Relaxed surfaces of CuW2N3 (P-6m2)

Miller indices refer to the conventional cell with roughly a = 2.9 Å, c = 9.1 Å. A slab's termination, or an adsorbate's site, needn't be the most stable one. Unless it was free, the lattice is the bulk crystal's, which may come from another functional.

A (0001) slab with Cu beyond the crystal's formula (Cu2N3W2), relaxed in r2SCAN:
7
Lattice="2.8811 0 0 -1.4406 2.4951 0 0 0 23.7253" pbc="T T F"
Cu 0 0 7.331
N 0 0 9.232
W 0 1.663 10.435
N 0 0 11.863
W 0 1.663 13.29
N 0 0 14.493
Cu 0 0 16.394
